Relaxed point defects in MgAlGeN3 (P21)

Each is one defect in a periodic cell, named by the atoms that it adds and removes. Nearby atoms may have rearranged, and its site needn't be the most stable one. Unless it was free, the lattice is the bulk crystal's, which may come from another functional.

One N vacancy (Al16Ge16Mg16N47, charge +1), relaxed in HSE06:
95
Lattice="0 10.2133 0 -5.0054 5.1067 -8.1992 -7.8917 5.1067 8.2111" pbc="T T T"
N -4.101 4.659 -5.95
N -4.104 9.774 -5.952
Mg -4.145 7.665 -5.881
Mg -4.137 12.755 -5.885
N -7.35 9.564 -5.726
N -7.349 14.67 -5.727
Al -5.726 10.239 -5.007
Al -5.726 15.341 -5.005
N -5.851 7.014 -4.936
N -5.855 12.125 -4.926
N -5.601 9.57 -3.259
N -5.605 14.677 -3.253
Al -2.493 2.575 -3.202
N -2.619 4.468 -3.223
Al -8.939 7.68 -3.209
Al -5.725 7.683 -3.19
Al -2.485 7.685 -3.212
N -9.068 9.573 -3.218
N -2.616 9.574 -3.229
Al -8.944 12.797 -3.215
Al -5.723 12.794 -3.18
N -9.066 14.684 -3.221
N -4.094 7.011 -2.478
N -4.102 12.117 -2.464
Ge -4.123 10.242 -2.352
Ge -10.569 10.25 -2.359
Ge -4.125 5.136 -2.349
Mg -7.317 10.209 -2.317
Mg -7.321 15.313 -2.311
Ge -10.565 15.35 -2.344
N -7.348 7.215 -2.243
N -7.371 12.324 -2.223
N -4.131 4.629 -0.538
Mg -4.024 7.659 -0.509
N -4.12 9.746 -0.539
N -10.559 9.797 -0.527
Mg -10.531 12.774 -0.538
Mg -4.036 12.762 -0.501
N -10.55 14.832 -0.523
Mg -10.498 17.894 -0.515
Ge -0.808 2.606 -0.429
N -0.699 4.46 -0.374
Ge -7.238 7.709 -0.438
Ge -0.803 7.704 -0.433
N -7.142 9.574 -0.376
N -0.696 9.562 -0.376
Ge -7.267 12.823 -0.408
N -7.178 14.671 -0.353
Ge -5.64 5.15 0.439
N -5.742 7.007 0.372
Ge -5.633 10.256 0.437
N -12.185 12.124 0.391
N -5.77 12.117 0.387
Ge -12.089 15.367 0.444
N -12.182 17.223 0.377
N -2.323 2.081 0.543
Mg -2.414 5.103 0.508
N -2.32 7.186 0.541
N -8.781 7.253 0.544
Mg -8.859 10.011 0.528
Mg -2.409 10.21 0.508
Ge -12.101 10.268 0.453
Mg -8.868 15.388 0.512
N -5.544 9.767 2.249
N -5.545 4.663 2.251
Mg -5.57 7.652 2.314
Ge -8.76 12.801 2.34
Mg -5.564 12.769 2.323
Ge -2.32 2.583 2.353
Ge -8.771 7.687 2.379
Ge -2.321 7.69 2.352
N -8.789 9.572 2.499
N -8.793 14.67 2.455
Al -3.948 5.128 3.211
N -3.826 7.02 3.227
Al -10.41 10.233 3.225
Al -7.152 10.235 3.201
Al -3.949 10.235 3.209
N -10.27 12.129 3.208
N -7.29 12.125 3.248
N -3.826 12.126 3.225
Al -10.411 15.339 3.219
Al -7.156 15.341 3.193
N -10.274 17.231 3.237
N -7.29 7.014 3.268
N -7.041 9.575 4.95
N -7.045 14.677 4.943
Al -7.179 7.689 5.016
Al -7.179 12.792 5.016
N -5.543 7.018 5.73
N -5.549 12.118 5.73
Mg -8.762 10.209 5.899
Mg -8.762 15.318 5.899
N -8.789 7.219 5.966
N -8.79 12.324 5.956

One N vacancy (Al16Ge16Mg16N47, atomic moments summing to 0.7 μB), relaxed in HSE06:
95
Lattice="0 10.2133 0 -5.0054 5.1067 -8.1992 -7.8917 5.1067 8.2111" pbc="T T T"
N -4.096 4.663 -5.95
Mg -4.13 7.66 -5.866
N -4.095 9.771 -5.948
Mg -4.114 12.761 -5.898
N -7.351 9.566 -5.73
N -7.351 14.673 -5.73
Al -5.72 10.239 -5.016
N -5.83 12.127 -4.971
Al -5.722 15.348 -5.013
N -5.858 7.019 -4.938
N -5.596 9.567 -3.266
N -5.588 14.686 -3.268
Al -2.481 2.572 -3.193
N -2.614 4.461 -3.201
Al -8.946 7.677 -3.218
Al -5.731 7.68 -3.183
Al -2.502 7.691 -3.163
N -9.066 9.572 -3.23
N -2.615 9.582 -3.204
Al -8.924 12.791 -3.242
Al -5.699 12.799 -3.223
N -9.067 14.685 -3.234
N -4.093 12.119 -2.471
N -4.114 7.015 -2.438
Ge -10.557 10.257 -2.354
N -7.309 12.325 -2.36
Ge -4.123 5.139 -2.338
Mg -7.314 10.219 -2.332
Ge -4.127 10.247 -2.347
Ge -10.559 15.346 -2.336
Mg -7.316 15.298 -2.316
N -7.358 7.211 -2.249
N -4.133 4.625 -0.531
Mg -4.043 7.661 -0.484
N -4.128 9.749 -0.533
N -10.531 9.81 -0.516
Mg -10.429 12.749 -0.503
Ge -7.364 12.765 -0.502
Mg -4.062 12.759 -0.501
N -10.542 14.82 -0.521
Mg -10.467 17.909 -0.503
Ge -0.789 2.609 -0.423
N -0.691 4.465 -0.365
Ge -7.258 7.704 -0.435
Ge -0.787 7.707 -0.421
N -7.159 9.567 -0.381
N -0.682 9.568 -0.364
N -7.182 14.644 -0.377
N -5.813 12.118 0.35
Ge -5.667 5.128 0.426
N -5.761 6.994 0.373
Ge -5.654 10.27 0.429
N -12.159 12.134 0.39
Ge -12.07 15.363 0.446
N -12.161 17.223 0.373
N -2.319 2.085 0.535
Mg -2.415 5.105 0.504
N -2.316 7.191 0.534
Mg -8.828 10.199 0.543
Mg -2.408 10.214 0.503
Ge -12.08 10.278 0.454
Mg -8.853 15.342 0.533
N -8.778 7.208 0.555
N -5.559 4.656 2.248
N -5.557 9.77 2.246
Ge -2.328 2.585 2.348
Mg -5.587 7.65 2.306
Ge -2.316 7.689 2.343
Ge -8.841 12.751 2.34
Mg -5.617 12.759 2.295
Ge -8.769 7.693 2.371
N -8.794 9.577 2.495
N -8.804 14.66 2.491
Al -3.961 5.124 3.197
N -3.834 7.018 3.193
Al -10.413 10.238 3.25
Al -7.162 10.246 3.213
Al -3.96 10.238 3.2
N -3.845 12.132 3.207
Al -10.401 15.339 3.233
Al -7.173 15.329 3.2
N -10.269 17.237 3.245
N -7.293 7.013 3.276
N -10.324 12.117 3.319
N -7.316 12.124 3.276
Al -7.163 7.687 5.024
N -7.038 9.573 4.959
Al -7.18 12.792 5.02
N -7.037 14.68 4.96
N -5.523 7.021 5.727
N -5.545 12.117 5.742
Mg -8.756 10.217 5.906
Mg -8.753 15.318 5.907
N -8.775 7.217 5.974
N -8.788 12.33 5.98

One N vacancy (Al16Ge16Mg16N47, charge -1), relaxed in HSE06:
95
Lattice="0 10.2133 0 -5.0054 5.1067 -8.1992 -7.8917 5.1067 8.2111" pbc="T T T"
N -4.09 4.668 -5.952
Mg -4.109 7.653 -5.859
N -4.089 9.767 -5.945
Mg -4.092 12.768 -5.912
N -7.352 9.57 -5.732
N -7.35 14.676 -5.731
Al -5.713 10.24 -5.022
N -5.804 12.128 -5.009
Al -5.716 15.356 -5.02
N -5.861 7.026 -4.94
N -5.595 9.567 -3.268
Al -8.908 12.787 -3.255
Al -5.674 12.805 -3.261
N -5.572 14.697 -3.28
Al -2.472 2.571 -3.188
N -2.608 4.456 -3.185
Al -8.951 7.676 -3.223
Al -5.734 7.68 -3.177
N -9.064 9.572 -3.236
N -2.615 9.59 -3.184
N -9.068 14.685 -3.242
Al -2.513 7.696 -3.123
N -4.086 12.121 -2.475
N -7.263 12.332 -2.461
N -4.131 7.021 -2.401
Ge -4.12 5.144 -2.329
N -7.364 7.208 -2.253
Mg -7.314 10.237 -2.334
Ge -10.549 10.263 -2.35
Ge -4.131 10.251 -2.34
Ge -10.554 15.341 -2.33
Mg -7.31 15.284 -2.32
Ge -7.452 12.719 -0.584
N -4.132 4.622 -0.525
Mg -4.057 7.664 -0.461
N -10.51 9.819 -0.51
N -4.134 9.753 -0.526
Mg -10.341 12.728 -0.469
Mg -4.088 12.756 -0.5
N -10.535 14.811 -0.518
Mg -10.447 17.919 -0.5
Ge -0.777 2.611 -0.42
N -0.686 4.469 -0.36
Ge -7.27 7.699 -0.431
Ge -0.775 7.711 -0.41
N -7.173 9.559 -0.379
N -0.672 9.573 -0.353
N -7.184 14.628 -0.396
N -5.848 12.116 0.323
Ge -5.686 5.112 0.417
N -5.773 6.986 0.377
Ge -5.671 10.279 0.426
N -12.143 12.143 0.385
Ge -12.055 15.358 0.447
N -12.144 17.222 0.369
N -2.319 2.089 0.53
Mg -2.415 5.107 0.501
N -2.312 7.196 0.531
Mg -2.408 10.218 0.501
Ge -12.062 10.289 0.453
Mg -8.84 15.308 0.548
N -8.777 7.18 0.561
Mg -8.806 10.336 0.557
N -5.568 4.65 2.247
N -5.564 9.771 2.246
Ge -2.333 2.588 2.343
Mg -5.599 7.649 2.305
Ge -2.311 7.689 2.341
Ge -8.92 12.697 2.309
Mg -5.665 12.751 2.274
Ge -8.767 7.693 2.368
N -8.797 9.573 2.496
N -8.812 14.652 2.514
Al -3.97 5.123 3.188
N -3.838 7.017 3.171
Al -3.967 10.241 3.194
Al -7.172 10.254 3.221
N -3.858 12.137 3.195
Al -10.39 15.334 3.243
Al -7.189 15.315 3.204
N -7.296 7.008 3.281
Al -10.411 10.247 3.266
N -7.341 12.12 3.291
N -10.267 17.239 3.252
N -10.362 12.108 3.405
Al -7.154 7.684 5.028
N -7.037 9.57 4.967
Al -7.184 12.789 5.016
N -7.031 14.679 4.971
N -5.515 7.023 5.718
N -5.543 12.116 5.747
Mg -8.751 10.225 5.91
Mg -8.746 15.317 5.913
N -8.767 7.215 5.979
N -8.786 12.335 6

One N vacancy (Al16Ge16Mg16N47, charge -3, atomic moments summing to 0.8 μB), relaxed in HSE06:
95
Lattice="0 10.2133 0 -5.0054 5.1067 -8.1992 -7.8917 5.1067 8.2111" pbc="T T T"
N -4.1 4.673 -5.959
Mg -4.046 7.643 -5.906
N -4.104 9.769 -5.946
Mg -4.103 12.783 -5.9
N -7.349 9.578 -5.732
N -7.35 14.687 -5.725
N -5.84 7.043 -4.957
Al -5.715 10.243 -5.011
N -5.811 12.133 -4.991
Al -5.708 15.37 -5.025
N -5.609 9.578 -3.257
N -5.567 14.703 -3.288
Al -2.483 2.582 -3.212
N -2.609 4.467 -3.213
Al -8.939 7.677 -3.211
Al -5.732 7.687 -3.184
Al -2.494 7.699 -3.161
N -9.05 9.572 -3.225
N -2.626 9.592 -3.186
Al -8.912 12.784 -3.2
Al -5.701 12.808 -3.231
N -9.079 14.686 -3.243
N -4.088 12.129 -2.481
N -4.12 7.031 -2.419
N -7.274 12.351 -2.416
Ge -4.111 5.154 -2.344
N -7.349 7.188 -2.259
Ge -10.55 10.244 -2.332
Mg -7.324 10.274 -2.279
Ge -4.134 10.256 -2.336
Ge -10.574 15.349 -2.345
Mg -7.311 15.252 -2.307
N -4.103 4.641 -0.538
Mg -4.048 7.671 -0.473
N -10.562 9.683 -0.543
N -4.131 9.743 -0.533
Mg -4.091 12.775 -0.507
N -10.584 14.869 -0.539
Mg -10.45 17.831 -0.49
Ge -0.805 2.608 -0.44
N -0.712 4.47 -0.374
Ge -7.253 7.664 -0.423
Ge -0.786 7.733 -0.406
N -7.156 9.513 -0.368
N -0.693 9.591 -0.352
Ge -7.559 12.712 -0.44
Mg -10.326 12.754 -0.418
N -7.132 14.67 -0.397
N -12.182 12.138 0.347
N -5.787 12.116 0.329
Ge -5.662 5.128 0.423
N -5.735 6.998 0.397
Ge -12.044 10.288 0.435
Ge -5.675 10.29 0.431
Ge -12.085 15.364 0.444
N -12.179 17.228 0.393
N -2.341 2.097 0.53
Mg -2.416 5.121 0.505
N -2.318 7.207 0.548
Mg -2.423 10.232 0.504
Mg -8.846 10.321 0.528
Mg -8.839 15.209 0.549
N -8.762 7.128 0.561
Ge -8.867 12.703 2.147
N -5.553 9.762 2.25
Ge -2.333 2.593 2.343
N -5.546 4.653 2.256
Mg -5.588 7.657 2.32
Mg -5.678 12.744 2.271
Ge -8.763 7.66 2.363
Ge -2.319 7.697 2.362
N -8.792 9.525 2.493
N -8.799 14.711 2.554
Al -3.965 5.127 3.208
N -3.836 7.022 3.2
Al -3.974 10.246 3.201
Al -10.385 10.27 3.22
Al -7.183 10.26 3.201
N -3.844 12.141 3.208
Al -10.385 15.334 3.236
Al -7.182 15.322 3.207
N -10.286 17.238 3.243
N -7.279 7.01 3.283
N -7.313 12.105 3.327
N -10.312 12.117 3.376
Al -7.155 7.679 5.027
N -7.048 9.56 4.954
Al -7.175 12.795 5.013
N -7.027 14.682 4.97
N -5.536 7.006 5.727
N -5.531 12.12 5.743
Mg -8.753 10.233 5.89
Mg -8.748 15.316 5.897
N -8.79 7.217 5.955
N -8.787 12.344 6.008

One N vacancy (Al16Ge16Mg16N47, charge -2, atomic moments summing to 0.4 μB), relaxed in HSE06:
95
Lattice="0 10.2133 0 -5.0054 5.1067 -8.1992 -7.8917 5.1067 8.2111" pbc="T T T"
N -4.097 4.671 -5.953
Mg -4.079 7.633 -5.883
N -4.094 9.756 -5.938
Mg -4.098 12.778 -5.911
N -7.349 9.574 -5.736
N -7.352 14.682 -5.727
Al -5.713 10.24 -5.016
N -5.806 12.13 -5.001
Al -5.712 15.363 -5.026
N -5.854 7.035 -4.947
N -5.606 9.58 -3.259
N -5.568 14.704 -3.288
Al -2.479 2.586 -3.2
N -2.605 4.473 -3.208
Al -8.948 7.674 -3.218
Al -5.733 7.691 -3.182
N -9.06 9.567 -3.243
N -2.624 9.598 -3.176
Al -8.907 12.775 -3.228
Al -5.687 12.811 -3.25
N -9.066 14.675 -3.242
Al -2.501 7.705 -3.142
N -4.089 12.134 -2.473
N -4.125 7.032 -2.415
N -7.264 12.347 -2.431
Ge -4.112 5.155 -2.343
N -7.356 7.212 -2.255
Ge -10.554 10.236 -2.347
Mg -7.329 10.258 -2.307
Ge -4.137 10.262 -2.334
Ge -10.553 15.321 -2.326
Mg -7.306 15.287 -2.329
N -10.575 9.671 -0.565
N -4.116 4.638 -0.535
Mg -4.048 7.675 -0.471
N -4.144 9.756 -0.525
Ge -7.483 12.755 -0.515
Mg -4.103 12.77 -0.499
N -10.533 14.799 -0.508
Mg -10.454 17.837 -0.5
Ge -0.798 2.602 -0.433
N -0.694 4.462 -0.369
Ge -7.268 7.696 -0.425
Ge -0.773 7.718 -0.407
N -7.188 9.554 -0.364
Mg -10.31 12.682 -0.423
N -7.149 14.681 -0.416
N -0.685 9.577 -0.345
N -5.843 12.119 0.33
Ge -5.669 5.142 0.412
N -5.753 7.013 0.385
Ge -12.04 10.283 0.44
Ge -5.686 10.283 0.431
N -12.169 12.137 0.361
N -12.16 17.197 0.382
N -2.343 2.094 0.529
Mg -2.409 5.114 0.5
N -2.314 7.202 0.538
Mg -2.417 10.224 0.502
Mg -8.898 10.304 0.527
Ge -12.062 15.336 0.451
N -8.768 7.157 0.566
Mg -8.821 15.276 0.561
N -5.56 4.661 2.242
N -5.558 9.77 2.25
Ge -8.862 12.736 2.247
Ge -2.335 2.591 2.342
Mg -5.59 7.658 2.316
Ge -2.312 7.693 2.349
Mg -5.672 12.756 2.276
Ge -8.765 7.681 2.372
N -8.785 9.553 2.497
N -8.81 14.713 2.547
Al -3.967 5.124 3.191
N -3.833 7.018 3.185
Al -7.172 10.249 3.22
Al -3.971 10.242 3.199
Al -10.391 10.277 3.225
N -3.854 12.137 3.2
Al -10.393 15.345 3.25
Al -7.185 15.334 3.207
N -10.283 17.249 3.249
N -7.282 7.019 3.286
N -7.323 12.105 3.31
N -10.321 12.135 3.386
Al -7.152 7.676 5.035
N -7.036 9.559 4.972
Al -7.177 12.785 5.017
N -7.033 14.674 4.956
N -5.522 7.003 5.726
N -5.535 12.092 5.743
Mg -8.75 10.229 5.9
Mg -8.744 15.311 5.909
N -8.783 7.213 5.964
N -8.785 12.339 6.004
